Relaxed structures: Fd-3m CoAl2O4(110) on F-43m GaAs(110)

1 cell of CoAl2O4(110) on 2 of GaAs(110), with [1-10] along [001]; the film is strained by −1.0% and −1.0% in the plane and +0.7% along its normal. The learned potential PET-MAD placed the film on the substrate, for up to three pairs of terminations. DFT then relaxed up to 6 Å on each side of the interface, with the rest of the substrate held and the rest of the film rigid, and the same atoms of each slab alone.

The strained slab of Fd-3m CoAl2O4(110) alone (28 Al, 14 Co and 56 O atoms), relaxed in r2SCAN+rVV10:
98
Lattice="0 5.6497 0 -7.9899 0 0 0 0 34.56" pbc="T T F"
O -7.399 0.863 6.946
O -3.998 0.864 7.439
Al -5.807 0.864 7.492
Co -0.721 0.864 8.334
O -5.641 2.184 8.73
O -1.935 2.336 8.734
Co -6.808 3.689 8.74
O -1.935 5.042 8.733
O -5.64 5.193 8.73
Al -3.689 2.144 8.782
Al -3.689 5.234 8.782
O -3.726 3.689 9.79
Al -1.774 3.689 9.959
O -3.968 0.864 10.06
O -7.688 0.865 10.24
Al -5.835 0.864 10.191
O -7.915 3.689 10.256
Al -7.842 2.268 11.526
O -1.72 2.46 11.531
Co -4.762 3.689 11.498
O -1.721 4.917 11.528
Al -7.842 5.111 11.526
Co -2.764 0.864 11.597
O -5.927 2.135 11.56
O -5.925 5.244 11.56
O -7.714 0.862 12.798
O -7.929 3.692 12.797
Al -5.824 0.865 12.971
Al -1.829 3.69 12.97
O -3.934 0.867 13.143
O -3.72 3.687 13.143
Co -0.808 0.872 14.407
O -5.717 2.113 14.407
Al -3.827 2.277 14.407
O -1.936 2.442 14.407
Co -6.846 3.681 14.407
O -1.922 4.951 14.407
Al -3.827 5.102 14.407
O -5.731 5.252 14.407
O -3.934 0.867 15.671
O -3.719 3.687 15.671
Al -5.824 0.865 15.843
Al -1.83 3.689 15.845
O -7.715 0.862 16.016
O -7.929 3.692 16.017
Co -2.851 0.857 17.281
O -5.917 2.127 17.281
Al -7.822 2.277 17.281
O -1.736 2.427 17.281
Co -4.803 3.697 17.281
O -1.723 4.938 17.28
Al -7.822 5.102 17.28
O -5.931 5.267 17.28
O -7.714 0.862 18.545
O -7.929 3.692 18.544
Al -5.824 0.865 18.718
Al -1.829 3.69 18.717
O -3.934 0.867 18.89
O -3.72 3.687 18.89
Co -0.808 0.872 20.154
O -5.717 2.113 20.154
Al -3.827 2.277 20.154
O -1.936 2.442 20.154
Co -6.846 3.681 20.154
O -1.922 4.951 20.154
Al -3.827 5.102 20.154
O -5.731 5.252 20.154
O -3.934 0.867 21.418
O -3.719 3.687 21.419
Al -5.824 0.865 21.591
Al -1.83 3.689 21.592
O -7.715 0.862 21.763
O -7.929 3.692 21.764
Co -2.76 0.864 22.959
O -5.928 2.142 22.997
Al -7.85 2.264 23.034
O -1.726 2.455 23.024
Co -4.763 3.689 23.04
O -1.728 4.922 23.028
Al -7.849 5.115 23.034
O -5.926 5.238 22.998
O -7.686 0.865 24.314
O -7.928 3.69 24.302
Al -5.841 0.865 24.356
O -3.973 0.864 24.483
Al -1.781 3.69 24.605
O -3.74 3.69 24.754
Co -6.744 3.689 25.719
Al -3.699 2.143 25.762
O -5.638 2.182 25.828
O -1.95 2.339 25.826
O -1.951 5.039 25.831
O -5.638 5.197 25.833
Al -3.7 5.236 25.764
Co -0.766 0.864 26.288
Al -5.813 0.867 27.066
O -4.002 0.867 27.11
O -7.398 0.868 27.615
